Relaxed crystal structures

RbNa(NO3)2 (R3m), relaxed in r2SCAN:
{"group": "R3m", "cell": {"a": 5.252, "c": 18.817}, "sites": [["Rb", "3a", 0, 0, 0], ["Na", "3a", 0, 0, 0.5052], ["N", "3a", 0, 0, 0.2618], ["N", "3a", 0, 0, 0.7883], ["O", "9b", 0.1377, -0.1377, 0.2628], ["O", "9b", 0.1378, -0.1378, 0.7887]]}

RbLi(NO3)2 (C2), relaxed in r2SCAN:
{"group": "C2", "cell": {"a": 6.017, "b": 8.333, "c": 5.934, "beta": 102.29}, "sites": [["Li", "2a", 0, 0, 0], ["Rb", "2b", 0, 0.3644, 0.5], ["N", "4c", 0.8685, 0.7217, 0.2122], ["O", "4c", 0.8089, 0.8617, 0.1485], ["O", "4c", 0.7162, 0.6199, 0.2259], ["O", "4c", 0.0716, 0.6837, 0.2674]]}

RbLi(NO3)2 (Cm), relaxed in r2SCAN:
{"group": "Cm", "cell": {"a": 9.292, "b": 5.066, "c": 6.059, "beta": 101.72}, "sites": [["Rb", "2a", 0.6252, 0, 0.7177], ["Li", "2a", 0.332, 0, 0.1923], ["N", "2a", -0.0027, 0, -0.0025], ["N", "2a", 0.8985, 0, 0.4387], ["O", "2a", 0.1321, 0, -0.0029], ["O", "4b", 0.9297, 0.2141, -0.0081], ["O", "2a", 0.0347, 0, 0.469], ["O", "4b", 0.8287, 0.2141, 0.4259]]}

RbK(NO3)2 (R3m), relaxed in r2SCAN:
{"group": "R3m", "cell": {"a": 5.553, "c": 18.351}, "sites": [["Rb", "3a", 0, 0, 0], ["K", "3a", 0, 0, 0.5007], ["N", "3a", 0, 0, 0.2754], ["N", "3a", 0, 0, 0.7855], ["O", "9b", 0.1304, -0.1304, 0.2761], ["O", "9b", 0.1304, -0.1304, 0.786]]}

RbNa(NO3)2 (Cm), relaxed in r2SCAN:
{"group": "Cm", "cell": {"a": 6.572, "b": 5.402, "c": 8.304, "beta": 103.45}, "sites": [["Na", "2a", 0, 0, 0], ["Rb", "2a", 0.0287, 0, 0.5035], ["N", "2a", 0.445, 0, 0.2521], ["O", "2a", 0.578, 0, 0.3881], ["O", "4b", 0.3757, 0.2003, 0.1858], ["N", "2a", 0.4715, 0, 0.8166], ["O", "2a", 0.6155, 0, 0.9433], ["O", "4b", 0.3965, 0.2016, 0.7533]]}

RbLi(NO3)2 (P1), relaxed in r2SCAN:
{"group": "P1", "cell": {"a": 4.727, "b": 4.638, "c": 8.05, "alpha": 107.76, "beta": 109.32, "gamma": 64.18}, "sites": [["Li", "1a", 0.96, 0.96, 0], ["Rb", "1a", 0.1096, 0.0734, 0.5602], ["N", "1a", 0.623, 0.5491, 0.2714], ["O", "1a", 0.6836, 0.6986, 0.4309], ["O", "1a", 0.3444, 0.6344, 0.1767], ["O", "1a", 0.8501, 0.3094, 0.2147], ["N", "1a", 0.5058, 0.5847, 0.8574], ["O", "1a", 0.6005, 0.8093, 0.9486], ["O", "1a", 0.2066, 0.6461, 0.8045], ["O", "1a", 0.6997, 0.3013, 0.8154]]}

RbNa(NO3)2 (P-6m2), relaxed in r2SCAN:
{"group": "P-6m2", "cell": {"a": 5.29, "c": 6.347}, "sites": [["Na", "1c", "1/3", "2/3", 0], ["Rb", "1f", "2/3", "1/3", 0.5], ["N", "2g", 0, 0, 0.2424], ["O", "6n", 0.1367, -0.1367, 0.2448]]}

RbNa(NO3)2 (C2), relaxed in r2SCAN:
{"group": "C2", "cell": {"a": 5.228, "b": 9.213, "c": 6.339, "beta": 94.35}, "sites": [["Na", "2a", 0, 0, 0], ["Rb", "2b", 0, 0.3326, 0.5], ["N", "4c", 0.9856, 0.6705, 0.2397], ["O", "4c", 0.9734, 0.8063, 0.2442], ["O", "4c", 0.7923, 0.5967, 0.2778], ["O", "4c", 0.1902, 0.6089, 0.2033]]}

RbAg(NO3)2 (C2), relaxed in r2SCAN:
{"group": "C2", "cell": {"a": 5.225, "b": 9.258, "c": 6.551, "beta": 98.29}, "sites": [["Ag", "2a", 0, 0, 0], ["Rb", "2b", 0, 0.3432, 0.5], ["N", "4c", 0.9692, 0.6906, 0.241], ["O", "4c", 0.9296, 0.8246, 0.2532], ["O", "4c", 0.7935, 0.6047, 0.2768], ["O", "4c", 0.1799, 0.6449, 0.2004]]}
